Relaxed point defects in GaSbHgTe (Pmn21)

Each is one defect in a periodic cell, named by the atoms that it adds and removes. Nearby atoms may have rearranged, and its site needn't be the most stable one. Unless it was free, the lattice is the bulk crystal's, which may come from another functional.

One interstitial Te atom (Ga12Hg12Sb12Te13, charge -1, atomic moments summing to 0.6 μB), loosely relaxed in r2SCAN+rVV10:
49
Lattice="0 8.9768 -6.3264 0 8.9768 6.3264 13.195 0 0" pbc="T T T"
Sb 6.665 9.069 -5.484
Sb 11.113 9.941 -4.821
Sb 2.175 9.988 -4.806
Hg 5.115 11.945 -4.077
Te 7.75 10.986 -3.584
Ga 6.635 7.773 -3.176
Ga 2.216 7.929 -3.154
Ga 11.034 7.887 -3.148
Hg 11.086 11.975 -2.961
Hg 2.259 12.005 -2.897
Sb 0.032 8.037 -1.665
Sb 4.443 8.122 -1.724
Sb 8.819 8.067 -1.689
Te 0.043 3.342 -1.374
Te 4.427 3.455 -1.324
Te 8.816 3.388 -1.245
Te 0.056 12.38 -1.205
Te 4.518 12.437 -1.15
Te 8.891 12.445 -1.17
Ga 0.047 1.053 -0.068
Ga 8.978 1.056 -0.071
Hg 0.11 5.917 0.025
Ga 0.054 10.062 0.027
Ga 4.475 10.116 0.024
Ga 8.873 10.112 0.019
Ga 4.403 1.215 0.065
Hg 4.614 6.137 0.128
Hg 4.416 15.035 0.108
Hg 8.815 6.069 0.171
Hg 0.032 14.996 0.186
Hg 8.748 15.065 0.177
Sb 2.261 9.889 1.471
Sb 6.676 9.887 1.486
Sb 11.06 9.904 1.498
Te 2.295 5.538 1.771
Te 11.115 5.492 1.773
Te 6.592 14.39 1.891
Te 2.239 14.602 1.909
Te 11.007 14.575 1.89
Te 6.663 5.637 1.96
Ga 2.25 7.803 3.09
Ga 11.116 7.768 3.057
Ga 6.635 7.921 3.223
Hg 2.273 11.952 3.23
Hg 6.649 11.854 3.331
Hg 10.949 11.959 3.279
Sb 8.97 7.98 4.543
Sb 0.071 7.961 4.609
Sb 4.363 8.098 4.625

One interstitial Te atom (Ga12Hg12Sb12Te13, charge -3, atomic moments summing to 0.6 μB), loosely relaxed in r2SCAN+rVV10:
49
Lattice="0 8.9768 -6.3264 0 8.9768 6.3264 13.195 0 0" pbc="T T T"
Sb 6.657 9.03 -5.55
Sb 11.081 9.948 -4.888
Sb 2.168 9.96 -4.828
Hg 5.118 12.088 -4.107
Te 7.725 10.796 -3.46
Ga 6.647 7.83 -3.178
Ga 2.233 7.923 -3.16
Ga 11.016 7.915 -3.173
Hg 2.211 11.915 -2.86
Hg 11.103 11.895 -2.925
Sb 0.023 8.039 -1.694
Sb 4.453 8.098 -1.705
Sb 8.83 8.085 -1.666
Te 0.043 3.323 -1.357
Te 4.361 3.505 -1.435
Te 8.791 3.439 -1.287
Te 4.518 12.427 -1.155
Te 8.896 12.463 -1.156
Te 0.043 12.376 -1.117
Ga 0.038 1.009 -0.067
Ga 8.91 1.123 -0.063
Hg 0.171 5.94 0.025
Ga 0.037 10.035 0.034
Ga 4.472 10.108 0.016
Ga 8.873 10.128 0.036
Hg 4.659 6.094 0.136
Hg 4.404 15.056 0.068
Hg 8.697 15.088 0.132
Hg 8.954 6.106 0.201
Hg 13.155 15.052 0.19
Ga 4.484 1.492 0.268
Sb 2.251 9.832 1.446
Sb 6.67 9.843 1.485
Sb 11.056 9.868 1.517
Te 11.21 5.418 1.815
Te 2.323 5.479 1.782
Te 6.753 5.608 1.949
Te 6.551 14.398 1.889
Te 2.201 14.603 1.875
Te 10.955 14.591 1.9
Ga 11.114 7.719 3.051
Ga 2.324 7.756 3.09
Hg 2.21 11.934 3.149
Ga 6.622 7.878 3.232
Hg 6.618 11.857 3.286
Hg 10.957 11.944 3.287
Sb 8.977 8.039 4.512
Sb 0.093 7.964 4.564
Sb 4.378 8.197 4.671

One interstitial Sb atom (Ga12Hg12Sb13Te12, charge +1), loosely relaxed in r2SCAN+rVV10:
49
Lattice="0 8.9768 -6.3264 0 8.9768 6.3264 13.195 0 0" pbc="T T T"
Sb 6.543 9.961 -4.973
Sb 11.059 9.951 -4.959
Sb 2.197 9.945 -4.799
Ga 6.524 7.894 -3.349
Ga 11.076 7.885 -3.336
Ga 2.211 7.827 -3.194
Hg 2.196 12.035 -3.068
Hg 6.461 11.599 -2.803
Hg 11.157 11.641 -2.834
Sb 8.797 8.433 -2.092
Sb 4.424 7.986 -1.739
Sb 13.185 7.982 -1.75
Te 8.866 3.216 -1.575
Te 0.093 3.396 -1.376
Te 4.356 3.421 -1.37
Te 8.809 12.388 -1.331
Te 0.084 12.306 -1.172
Te 4.317 12.301 -1.177
Hg 8.706 6.449 -0.372
Ga 0.085 1.133 -0.055
Ga 8.811 1.065 -0.073
Ga 4.305 1.16 -0.043
Hg 13.059 5.954 0.044
Ga 0.074 9.958 -0.014
Ga 4.337 9.965 0
Ga 8.8 10.122 -0.039
Hg 4.528 5.972 0.079
Hg 8.785 14.931 0.104
Hg 4.486 15.002 0.11
Hg 13.114 14.994 0.131
Sb 8.695 4.514 1.352
Sb 11.019 9.826 1.376
Sb 6.59 9.865 1.397
Sb 2.204 9.792 1.52
Te 2.171 5.561 1.76
Te 2.208 14.568 1.76
Te 6.62 14.502 1.862
Te 10.967 14.502 1.857
Te 11.311 5.478 2.258
Te 6.143 5.508 2.376
Hg 2.234 11.995 3.094
Ga 2.196 7.765 3.196
Ga 10.994 7.926 3.187
Ga 6.592 7.962 3.2
Hg 6.495 11.844 3.239
Hg 11.203 11.828 3.172
Sb 8.796 7.976 4.643
Sb 0.003 8.027 4.654
Sb 4.383 8.061 4.661

One interstitial Sb atom (Ga12Hg12Sb13Te12, charge +3), loosely relaxed in r2SCAN+rVV10:
49
Lattice="0 8.9768 -6.3264 0 8.9768 6.3264 13.195 0 0" pbc="T T T"
Sb 2.201 9.902 -4.901
Sb 6.574 9.902 -4.932
Sb 11.021 9.889 -4.945
Ga 2.196 7.877 -3.21
Ga 6.56 7.862 -3.222
Ga 11.032 7.861 -3.231
Hg 2.195 11.871 -3.066
Hg 6.22 11.719 -2.895
Hg 11.367 11.692 -2.903
Sb 8.798 8.194 -1.863
Sb 0.001 8.048 -1.728
Sb 4.391 8.053 -1.73
Te 0.057 3.383 -1.354
Te 4.352 3.382 -1.357
Te 8.799 12.442 -1.406
Te 8.804 3.398 -1.347
Te 0.117 12.383 -1.182
Te 4.267 12.385 -1.178
Ga 8.795 1.035 -0.116
Ga 0.039 1.095 -0.084
Ga 4.364 1.1 -0.08
Hg 4.123 5.945 -0.064
Hg 8.825 6.247 -0.058
Ga 8.797 10.129 -0.077
Hg 0.234 5.945 -0.05
Ga 0.017 10.022 0.017
Ga 4.381 10.023 0.019
Hg 8.792 15.007 0.169
Hg 4.424 15.081 0.166
Hg 13.159 15.072 0.167
Sb 6.625 9.959 1.428
Sb 10.971 9.963 1.43
Sb 2.199 9.861 1.472
Te 6.543 5.618 1.728
Te 11.054 5.605 1.768
Te 2.197 14.566 1.817
Sb 8.781 3.684 1.87
Te 2.191 5.526 1.917
Te 6.606 14.538 1.852
Te 10.979 14.534 1.853
Ga 6.637 7.924 3.114
Ga 10.967 7.93 3.116
Ga 2.205 7.859 3.159
Hg 2.205 11.969 3.154
Hg 6.506 11.953 3.261
Hg 11.102 11.954 3.263
Sb 4.43 8.019 4.588
Sb 8.8 7.952 4.602
Sb 13.178 8.011 4.588

One interstitial Sb atom (Ga12Hg12Sb13Te12, charge -1), loosely relaxed in r2SCAN+rVV10:
49
Lattice="0 8.9768 -6.3264 0 8.9768 6.3264 13.195 0 0" pbc="T T T"
Sb 6.563 9.884 -5.077
Sb 11.031 9.901 -5.045
Sb 2.192 10.021 -4.99
Ga 2.191 7.95 -3.382
Ga 11.091 7.975 -3.253
Hg 6.877 11.868 -3.282
Ga 6.496 8.002 -3.242
Hg 10.801 11.829 -3.16
Hg 2.26 11.939 -3.024
Sb 8.829 13.419 -2.3
Sb 8.796 8.141 -1.897
Sb 0.08 8.145 -1.802
Sb 4.306 8.175 -1.81
Te 4.419 3.397 -1.416
Te 13.136 3.395 -1.445
Te 8.787 3.49 -1.364
Te 4.566 12.342 -1.441
Te 13.135 12.34 -1.424
Ga 0.02 1.097 -0.172
Ga 4.358 1.081 -0.175
Ga 8.807 1.132 -0.184
Hg 0.091 6.042 -0.12
Hg 4.294 6.086 -0.114
Hg 8.808 6.199 0.018
Ga 0.041 10.115 -0.047
Ga 4.404 10.126 -0.04
Ga 8.815 9.82 0.072
Hg 4.449 14.837 0.079
Hg 13.188 14.864 0.065
Te 8.534 12.342 0.175
Hg 8.791 15.533 0.44
Sb 2.219 9.947 1.441
Sb 6.551 9.7 1.481
Sb 11.071 9.754 1.46
Te 6.484 5.615 1.556
Te 11.099 5.596 1.577
Te 2.196 5.526 1.719
Te 2.207 14.549 1.816
Te 11.042 14.62 1.907
Te 6.55 14.631 1.967
Ga 2.197 7.808 3.023
Ga 6.49 7.704 3.147
Ga 11.092 7.726 3.111
Hg 6.653 11.77 3.231
Hg 10.876 11.848 3.166
Hg 2.189 11.959 3.254
Sb 8.799 8.031 4.502
Sb 0.061 7.931 4.594
Sb 4.319 7.908 4.613

One interstitial Sb atom (Ga12Hg12Sb13Te12, charge -3), loosely relaxed in r2SCAN+rVV10:
49
Lattice="0 8.9768 -6.3264 0 8.9768 6.3264 13.195 0 0" pbc="T T T"
Sb 10.946 9.008 -5.754
Sb 6.886 10.078 -4.982
Sb 2.264 9.947 -4.927
Ga 6.706 7.98 -3.326
Ga 2.202 7.901 -3.244
Ga 11.036 8.571 -3.187
Hg 2.067 12.036 -3.165
Hg 6.525 11.905 -2.99
Hg 10.983 11.1 -2.49
Sb 4.461 8.063 -1.87
Sb 13.177 7.987 -1.756
Sb 8.835 8.099 -1.755
Te 0.222 3.23 -1.64
Te 8.897 3.508 -1.561
Te 4.466 3.367 -1.395
Te 4.295 12.389 -1.328
Te 0.137 12.332 -1.108
Te 8.654 12.383 -1.126
Ga 0.097 1.065 -0.157
Hg 12.45 5.807 -0.188
Ga 4.413 10.051 -0.155
Ga 4.544 1.084 -0.054
Hg 4.201 6.03 -0.068
Hg 8.785 6.021 0.014
Ga 0.067 9.964 0.005
Ga 8.702 10.051 0.024
Hg 8.88 15.124 0.022
Hg 4.442 14.992 0.145
Hg 13.024 15.011 0.113
Ga 9.429 2.148 0.62
Sb 11.506 3.744 1.446
Sb 2.303 9.749 1.388
Sb 6.509 9.81 1.441
Sb 10.99 9.785 1.388
Te 1.968 5.549 1.589
Te 6.35 5.5 1.69
Te 2.189 14.58 1.793
Te 6.652 14.591 1.834
Te 10.965 14.596 1.931
Te 9.893 5.696 2.638
Ga 2.295 7.692 3.043
Hg 2.456 11.887 3.009
Hg 11.161 11.985 2.963
Ga 6.66 7.715 3.073
Hg 6.647 11.896 3.163
Ga 10.913 8.005 3.324
Sb 0.129 7.944 4.503
Sb 4.466 7.968 4.586
Sb 8.634 8.359 4.74

One interstitial Sb atom (Ga12Hg12Sb13Te12, charge +2, atomic moments summing to 0.6 μB), loosely relaxed in r2SCAN+rVV10:
49
Lattice="0 8.9768 -6.3264 0 8.9768 6.3264 13.195 0 0" pbc="T T T"
Sb 6.553 9.946 -4.938
Sb 11.045 9.933 -4.935
Sb 2.195 9.918 -4.84
Ga 6.539 7.893 -3.289
Ga 11.051 7.887 -3.279
Ga 2.203 7.851 -3.193
Hg 2.198 11.984 -3.096
Hg 11.195 11.682 -2.853
Hg 6.418 11.66 -2.822
Sb 8.791 8.347 -1.954
Sb 4.407 8.036 -1.733
Sb 13.189 8.027 -1.738
Te 8.834 3.228 -1.543
Te 8.809 12.381 -1.355
Te 0.096 3.377 -1.342
Te 4.335 3.39 -1.334
Te 0.101 12.338 -1.199
Te 4.299 12.341 -1.202
Hg 8.748 6.244 -0.361
Ga 8.803 1.034 -0.053
Ga 0.059 1.089 -0.058
Ga 4.333 1.106 -0.045
Hg 4.383 5.969 0.002
Hg 13.189 5.951 -0.017
Ga 0.059 10.004 -0.002
Ga 4.343 10.012 0.007
Ga 8.8 10.146 0.002
Hg 8.783 14.917 0.111
Hg 4.46 15.004 0.121
Hg 13.134 14.992 0.133
Sb 6.586 9.921 1.418
Sb 11.016 9.897 1.413
Sb 8.752 4.224 1.45
Sb 2.2 9.827 1.51
Te 2.18 5.558 1.809
Te 2.204 14.575 1.791
Te 6.612 14.529 1.863
Te 10.969 14.531 1.858
Te 11.264 5.525 2.112
Te 6.269 5.541 2.161
Hg 2.224 12.001 3.115
Ga 2.199 7.806 3.181
Ga 10.981 7.946 3.171
Ga 6.614 7.973 3.171
Hg 6.434 11.922 3.231
Hg 11.22 11.92 3.191
Sb 4.403 8.026 4.631
Sb 8.797 7.959 4.64
Sb 13.19 8.002 4.629

One interstitial Sb atom (Ga12Hg12Sb13Te12, charge -2, atomic moments summing to 0.6 μB), loosely relaxed in r2SCAN+rVV10:
49
Lattice="0 8.9768 -6.3264 0 8.9768 6.3264 13.195 0 0" pbc="T T T"
Sb 10.918 9.155 -5.573
Sb 2.263 9.975 -4.889
Sb 6.837 10.13 -4.947
Ga 6.737 7.991 -3.34
Ga 2.215 7.914 -3.239
Ga 11.029 7.913 -3.247
Hg 2.122 12.044 -3.094
Hg 6.539 11.932 -2.915
Hg 11.17 10.841 -2.829
Sb 4.482 8.066 -1.882
Sb 0.008 8.003 -1.746
Sb 8.84 8.099 -1.737
Te 0.233 3.233 -1.555
Te 8.825 3.545 -1.606
Te 4.449 3.398 -1.415
Te 8.871 12.339 -1.308
Te 4.319 12.409 -1.271
Te 0.041 12.3 -1.188
Ga 4.431 10.036 -0.153
Ga 0.111 1.008 -0.131
Hg 12.588 5.865 -0.109
Hg 4.203 6.05 -0.07
Hg 8.773 15.026 -0.117
Ga 4.52 1.137 -0.043
Hg 8.587 6.033 0.02
Ga 0.036 9.988 0.021
Ga 8.776 10.097 0.001
Hg 13.127 14.941 0.077
Hg 4.435 15.059 0.148
Ga 9.305 2.254 0.615
Sb 11.413 3.857 1.405
Sb 2.295 9.75 1.366
Sb 6.562 9.807 1.398
Sb 10.995 9.849 1.446
Te 2.006 5.561 1.652
Te 6.306 5.527 1.763
Te 10.943 14.508 1.785
Te 2.199 14.58 1.805
Te 6.662 14.601 1.806
Te 9.861 5.788 2.609
Hg 2.41 11.868 3.013
Ga 2.289 7.742 3.075
Ga 6.694 7.772 3.113
Hg 6.574 11.899 3.102
Hg 11.162 11.97 3.137
Ga 10.895 8.053 3.356
Sb 0.099 7.934 4.529
Sb 4.471 8.03 4.593
Sb 8.658 8.408 4.828

One interstitial Sb atom (Ga12Hg12Sb13Te12, charge -4, atomic moments summing to 0.5 μB), loosely relaxed in r2SCAN+rVV10:
49
Lattice="0 8.9768 -6.3264 0 8.9768 6.3264 13.195 0 0" pbc="T T T"
Sb 10.901 9.055 -5.723
Sb 6.905 9.993 -5.062
Sb 2.227 9.952 -4.964
Ga 2.214 7.924 -3.282
Ga 6.681 7.972 -3.347
Ga 11.032 8.851 -3.135
Hg 2.078 11.999 -3.147
Hg 6.494 11.78 -3.04
Hg 11.004 11.326 -2.403
Sb 4.456 8.054 -1.874
Sb 13.182 8.035 -1.834
Sb 8.834 8.089 -1.79
Te 0.162 3.228 -1.644
Te 8.966 3.444 -1.543
Te 4.447 3.335 -1.401
Te 4.315 12.367 -1.317
Te 8.567 12.353 -1.104
Te 0.215 12.344 -1.04
Ga 0.04 1.041 -0.176
Hg 12.538 5.922 -0.168
Hg 4.203 6.011 -0.091
Hg 8.731 5.973 -0.054
Ga 4.431 10.026 -0.136
Ga 4.531 1.05 -0.037
Ga 0.085 9.936 -0.009
Ga 8.68 9.998 0.021
Hg 8.874 15.108 0.01
Hg 12.984 15.069 0.133
Hg 4.463 14.984 0.155
Ga 9.483 2.282 0.803
Sb 11.619 3.836 1.408
Sb 2.31 9.74 1.394
Sb 10.99 9.749 1.363
Sb 6.512 9.761 1.48
Te 2.016 5.534 1.618
Te 6.352 5.424 1.653
Te 2.182 14.588 1.781
Te 6.652 14.553 1.856
Te 10.941 14.616 1.929
Te 9.885 5.703 2.581
Hg 11.147 11.994 2.866
Hg 2.409 11.881 3.025
Ga 6.682 7.63 3.075
Ga 2.309 7.686 3.05
Hg 6.688 11.837 3.232
Ga 10.875 7.992 3.323
Sb 0.11 7.936 4.477
Sb 4.47 7.948 4.58
Sb 8.607 8.372 4.768

One interstitial Hg atom (Ga12Hg13Sb12Te12, charge +2), loosely relaxed in r2SCAN+rVV10:
49
Lattice="0 8.9768 -6.3264 0 8.9768 6.3264 13.195 0 0" pbc="T T T"
Sb 6.549 9.991 -4.865
Sb 11.052 10.001 -4.868
Sb 2.193 10.069 -4.814
Ga 6.567 7.939 -3.224
Ga 2.201 7.961 -3.249
Ga 11.035 7.952 -3.229
Hg 6.518 11.829 -2.883
Hg 11.087 11.864 -2.909
Hg 2.198 12.013 -2.937
Sb 0.027 8.128 -1.758
Sb 4.374 8.128 -1.757
Sb 8.801 8.292 -1.804
Te 8.81 3.129 -1.475
Te 0.023 3.439 -1.347
Te 4.381 3.427 -1.341
Te 8.804 12.342 -1.271
Te 0.023 12.411 -1.186
Te 4.376 12.4 -1.182
Hg 8.844 5.759 -0.988
Hg 0.217 6.021 -0.113
Hg 4.196 6.013 -0.123
Ga 0.049 1.192 -0.005
Ga 4.345 1.188 0.013
Ga 0.042 10.078 0
Ga 4.357 10.072 0.009
Ga 8.8 0.999 0.094
Ga 8.8 10.103 0.131
Hg 8.788 14.95 0.074
Hg 4.399 15.024 0.174
Hg 13.193 15.036 0.173
Sb 2.198 9.917 1.499
Sb 6.544 9.906 1.47
Sb 11.057 9.906 1.47
Hg 8.762 5.4 1.919
Te 2.196 5.605 1.9
Te 2.197 14.605 1.88
Te 6.623 14.597 1.868
Te 10.965 14.611 1.862
Te 6.109 5.575 2.049
Te 11.422 5.585 2.012
Ga 2.196 7.915 3.188
Ga 6.497 7.96 3.24
Ga 11.075 7.956 3.237
Hg 2.203 12.001 3.218
Hg 6.481 12.002 3.174
Hg 11.133 12.013 3.152
Sb 8.787 8.017 4.625
Sb 0.047 8.092 4.716
Sb 4.337 8.093 4.73

One interstitial Hg atom (Ga12Hg13Sb12Te12, charge +1, atomic moments summing to 0.5 μB), relaxed in r2SCAN+rVV10:
49
Lattice="0 8.9768 -6.3264 0 8.9768 6.3264 13.195 0 0" pbc="T T T"
Sb 6.536 10.028 -4.905
Sb 11.057 10.024 -4.905
Sb 2.199 10.076 -4.77
Ga 6.538 7.95 -3.303
Ga 11.054 7.951 -3.299
Ga 2.198 7.928 -3.227
Hg 6.554 11.785 -2.854
Hg 11.048 11.792 -2.863
Hg 2.202 12.081 -2.946
Sb 8.793 8.331 -1.971
Sb 0.004 8.077 -1.759
Sb 4.392 8.076 -1.76
Te 8.814 3.185 -1.562
Te 0.031 3.463 -1.372
Te 4.38 3.465 -1.37
Te 0.023 12.369 -1.169
Te 4.381 12.369 -1.168
Te 8.802 12.354 -1.235
Hg 8.79 5.879 -0.875
Ga 8.796 1.1 0.045
Ga 0.082 1.234 -0.001
Ga 4.315 1.235 -0.002
Hg 4.4 6.031 -0.001
Hg 13.185 6.029 -0.006
Ga 0.052 10.031 -0.001
Ga 4.352 10.03 -0.001
Ga 8.798 10.046 0.045
Hg 4.416 15.035 0.139
Hg 8.79 14.983 0.099
Hg 13.177 15.036 0.133
Sb 6.561 9.849 1.435
Sb 11.037 9.845 1.431
Sb 2.203 9.884 1.506
Hg 8.784 5.445 1.819
Te 2.191 5.621 1.836
Te 2.197 14.606 1.836
Te 10.984 14.582 1.848
Te 6.606 14.575 1.854
Te 6.073 5.557 2.266
Te 11.498 5.559 2.254
Hg 11.147 11.938 3.131
Ga 2.195 7.878 3.193
Hg 6.472 11.929 3.154
Hg 2.208 12.007 3.185
Ga 6.516 7.974 3.274
Ga 11.066 7.974 3.277
Sb 0.058 8.129 4.727
Sb 4.332 8.128 4.728
Sb 8.79 8.053 4.658

One interstitial Ga atom (Ga13Hg12Sb12Te12, charge +3), relaxed in r2SCAN+rVV10:
49
Lattice="0 8.9768 -6.3264 0 8.9768 6.3264 13.195 0 0" pbc="T T T"
Sb 2.227 9.896 -4.889
Sb 6.563 9.897 -4.881
Sb 10.993 9.864 -4.909
Ga 2.227 7.862 -3.223
Ga 6.569 7.858 -3.22
Ga 11.001 7.851 -3.053
Hg 2.288 11.885 -3.075
Hg 6.522 11.893 -3.074
Hg 11.003 11.948 -3.001
Sb 4.397 8.048 -1.728
Sb 0.057 8.074 -1.724
Sb 8.745 8.069 -1.729
Te 0.05 12.366 -1.393
Te 8.759 12.364 -1.394
Te 8.836 3.363 -1.273
Te 13.172 3.376 -1.273
Te 4.4 12.375 -1.297
Te 4.409 3.441 -1.181
Ga 0.05 0.976 -0.05
Ga 4.399 1.043 -0.063
Ga 0.033 10.116 -0.052
Ga 8.768 10.111 -0.056
Ga 8.738 0.971 -0.043
Ga 4.4 10.072 -0.034
Hg 4.385 6.13 0.141
Hg 8.805 14.9 0.069
Hg 13.174 14.902 0.064
Hg 4.384 14.959 0.11
Ga 11.003 3.503 0.245
Hg 0.147 6.19 0.191
Hg 8.637 6.176 0.178
Sb 2.197 9.891 1.446
Sb 6.606 9.887 1.445
Sb 10.997 9.93 1.363
Te 10.99 5.667 1.845
Te 2.169 14.548 1.826
Te 6.609 14.55 1.823
Te 10.992 14.619 1.834
Te 2.24 5.531 1.872
Te 6.546 5.531 1.868
Ga 2.227 7.849 3.119
Ga 6.566 7.845 3.119
Hg 2.566 11.988 3.11
Hg 6.247 11.988 3.103
Hg 11.012 12.009 3.087
Ga 10.992 8.09 3.225
Sb 0.034 7.948 4.588
Sb 8.756 7.945 4.591
Sb 4.395 7.989 4.613

One interstitial Ga atom (Ga13Hg12Sb12Te12, charge +2, atomic moments summing to 0.7 μB), loosely relaxed in r2SCAN+rVV10:
49
Lattice="0 8.9768 -6.3264 0 8.9768 6.3264 13.195 0 0" pbc="T T T"
Sb 2.198 9.906 -4.894
Sb 6.578 9.899 -4.904
Sb 11.023 9.888 -4.907
Ga 2.191 7.877 -3.209
Ga 6.562 7.868 -3.201
Ga 11.031 7.859 -3.199
Hg 2.199 11.929 -3.117
Hg 6.506 11.892 -2.989
Hg 11.072 11.885 -2.997
Sb 8.795 8.142 -1.807
Sb 0.006 8.041 -1.712
Sb 4.385 8.048 -1.719
Te 0.041 3.4 -1.322
Te 4.361 3.393 -1.326
Te 8.802 3.359 -1.299
Te 0.035 12.369 -1.32
Te 4.353 12.37 -1.313
Te 8.796 12.389 -1.299
Ga 8.799 0.977 -0.076
Ga 0.025 1.099 -0.07
Ga 4.373 1.099 -0.062
Hg 0.113 5.986 0.044
Hg 4.282 5.982 0.019
Hg 8.798 6.222 0.047
Ga 0.002 10.069 -0.022
Ga 4.395 10.071 -0.019
Ga 8.801 10.087 -0.02
Hg 4.415 15.003 0.107
Hg 8.79 14.976 0.134
Hg 13.181 14.99 0.111
Sb 2.199 9.924 1.447
Sb 6.607 9.94 1.45
Sb 10.994 9.938 1.454
Ga 8.789 3.529 1.641
Te 6.561 5.595 1.783
Te 11.026 5.598 1.786
Te 6.596 14.547 1.85
Te 10.991 14.545 1.843
Te 2.202 14.561 1.82
Te 2.206 5.575 1.879
Ga 2.201 7.898 3.134
Ga 6.594 7.892 3.122
Ga 11.004 7.889 3.132
Hg 2.197 11.975 3.204
Hg 6.526 11.957 3.275
Hg 11.078 11.959 3.272
Sb 8.796 7.941 4.579
Sb 0.001 8.011 4.607
Sb 4.404 8.02 4.604

Te in place of one Hg atom (Ga12Hg11Sb12Te13, charge +2), relaxed in r2SCAN+rVV10:
48
Lattice="0 8.9768 -6.3264 0 8.9768 6.3264 13.195 0 0" pbc="T T T"
Sb 2.191 9.902 -4.863
Sb 6.591 9.941 -4.865
Sb 11.001 9.904 -4.865
Ga 2.231 7.844 -3.185
Ga 10.956 7.848 -3.187
Ga 6.593 7.873 -3.249
Hg 6.594 11.965 -3.066
Hg 2.195 11.892 -3.038
Hg 11.019 11.889 -3.035
Sb 4.423 8.049 -1.739
Sb 8.763 8.047 -1.739
Sb 13.191 8.063 -1.706
Te 0 3.161 -1.581
Te 8.802 12.396 -1.357
Te 4.425 3.38 -1.295
Te 8.781 3.382 -1.287
Te 0.007 12.383 -1.326
Te 4.397 12.403 -1.346
Ga 4.43 10.094 -0.076
Ga 8.769 10.094 -0.077
Ga 13.193 1.04 -0.004
Ga 4.404 1.08 -0.011
Ga 8.779 1.081 -0.005
Hg 4.5 5.985 -0.008
Hg 8.696 5.987 -0.002
Ga 0.003 10.123 0.019
Hg 4.421 14.977 0.083
Hg 8.767 14.964 0.074
Hg 13.193 14.962 0.117
Te 13.182 5.725 0.184
Sb 2.239 9.951 1.407
Sb 6.601 9.964 1.432
Sb 10.962 9.953 1.407
Te 6.595 5.584 1.847
Te 6.596 14.543 1.831
Te 2.217 14.561 1.814
Te 10.971 14.565 1.811
Te 2.341 5.654 1.936
Te 10.839 5.664 1.956
Ga 6.594 7.913 3.099
Ga 2.208 8.01 3.173
Ga 10.976 8.021 3.181
Hg 2.377 11.991 3.174
Hg 10.816 11.996 3.169
Hg 6.608 11.97 3.251
Sb 4.415 8.033 4.617
Sb 8.767 8.034 4.624
Sb 13.191 8.003 4.619

Te in place of one Hg atom (Ga12Hg11Sb12Te13, charge +1, atomic moments summing to 0.6 μB), loosely relaxed in r2SCAN+rVV10:
48
Lattice="0 8.9768 -6.3264 0 8.9768 6.3264 13.195 0 0" pbc="T T T"
Sb 2.197 9.894 -4.906
Sb 10.994 9.91 -4.915
Sb 6.591 9.973 -4.852
Ga 2.218 7.846 -3.234
Ga 6.59 7.89 -3.24
Ga 10.96 7.859 -3.25
Hg 2.201 11.831 -3.031
Hg 11.026 11.847 -3.038
Hg 6.595 11.993 -3.044
Sb 4.399 8.045 -1.753
Sb 8.784 8.056 -1.759
Sb 13.179 8.081 -1.799
Te 0.008 3.315 -1.407
Te 4.4 3.38 -1.355
Te 8.802 3.385 -1.354
Te 0.012 12.4 -1.338
Te 4.387 12.371 -1.316
Te 8.819 12.375 -1.336
Ga 0 1.071 -0.06
Ga 8.789 10.075 -0.05
Ga 13.193 10.096 -0.072
Ga 4.421 1.112 -0.021
Ga 8.762 1.118 -0.019
Hg 4.461 5.971 -0.026
Hg 8.707 5.978 -0.039
Ga 4.411 10.064 -0.047
Hg -0.001 14.98 0.118
Hg 4.398 14.981 0.076
Hg 8.786 14.967 0.075
Te 13.19 6.074 0.403
Sb 2.197 9.908 1.407
Sb 6.602 9.936 1.431
Sb 10.998 9.92 1.413
Te 6.595 5.584 1.809
Te 2.21 14.531 1.819
Te 10.98 14.537 1.816
Te 6.591 14.56 1.822
Te 2.418 5.58 2.005
Te 10.773 5.606 1.988
Ga 6.598 7.891 3.102
Ga 2.23 7.95 3.174
Ga 10.958 7.964 3.181
Hg 2.221 11.923 3.217
Hg 10.984 11.937 3.223
Hg 6.603 11.97 3.226
Sb 8.76 8.05 4.637
Sb 13.193 8.002 4.603
Sb 4.427 8.052 4.628

Te in place of one Ga atom (Ga11Hg12Sb12Te13, charge +1), relaxed in r2SCAN+rVV10:
48
Lattice="0 8.9768 -6.3264 0 8.9768 6.3264 13.195 0 0" pbc="T T T"
Sb 6.597 9.916 -4.85
Sb 2.366 9.825 -4.733
Sb 10.838 9.84 -4.741
Ga 6.597 7.847 -3.199
Ga 2.211 7.742 -3.105
Ga 10.984 7.755 -3.109
Hg 2.188 11.995 -3.099
Hg 11.002 12.005 -3.098
Hg 6.597 11.916 -3.018
Te 13.192 3.986 -1.773
Sb 4.42 8 -1.684
Sb 8.776 8.004 -1.685
Sb 0 8.06 -1.69
Te -0.001 12.39 -1.354
Te 4.387 3.395 -1.311
Te 8.804 3.39 -1.321
Te 4.374 12.355 -1.333
Te 8.819 12.352 -1.33
Ga 4.449 1.089 -0.074
Ga 8.746 1.089 -0.075
Te 0.007 1.219 -0.098
Ga 4.383 10.064 -0.033
Ga 8.81 10.062 -0.03
Ga 13.193 10.12 -0.048
Hg 4.476 14.979 0.008
Hg 8.7 14.98 0.006
Hg 4.441 5.979 0.129
Hg 8.76 5.966 0.11
Hg 13.193 6.117 0.192
Hg 13.191 14.825 0.301
Sb 2.185 9.917 1.446
Sb 11.01 9.921 1.447
Sb 6.596 9.963 1.418
Te 2.333 14.534 1.785
Te 6.591 14.528 1.841
Te 10.849 14.548 1.783
Te 2.202 5.594 1.852
Te 6.606 5.552 1.882
Te 10.987 5.603 1.854
Ga 6.597 7.907 3.047
Ga 2.221 7.895 3.146
Ga 10.973 7.903 3.149
Hg 2.23 11.927 3.246
Hg 10.964 11.941 3.237
Hg 6.589 11.94 3.275
Sb -0.001 7.752 4.632
Sb 4.438 8.042 4.573
Sb 8.753 8.043 4.573
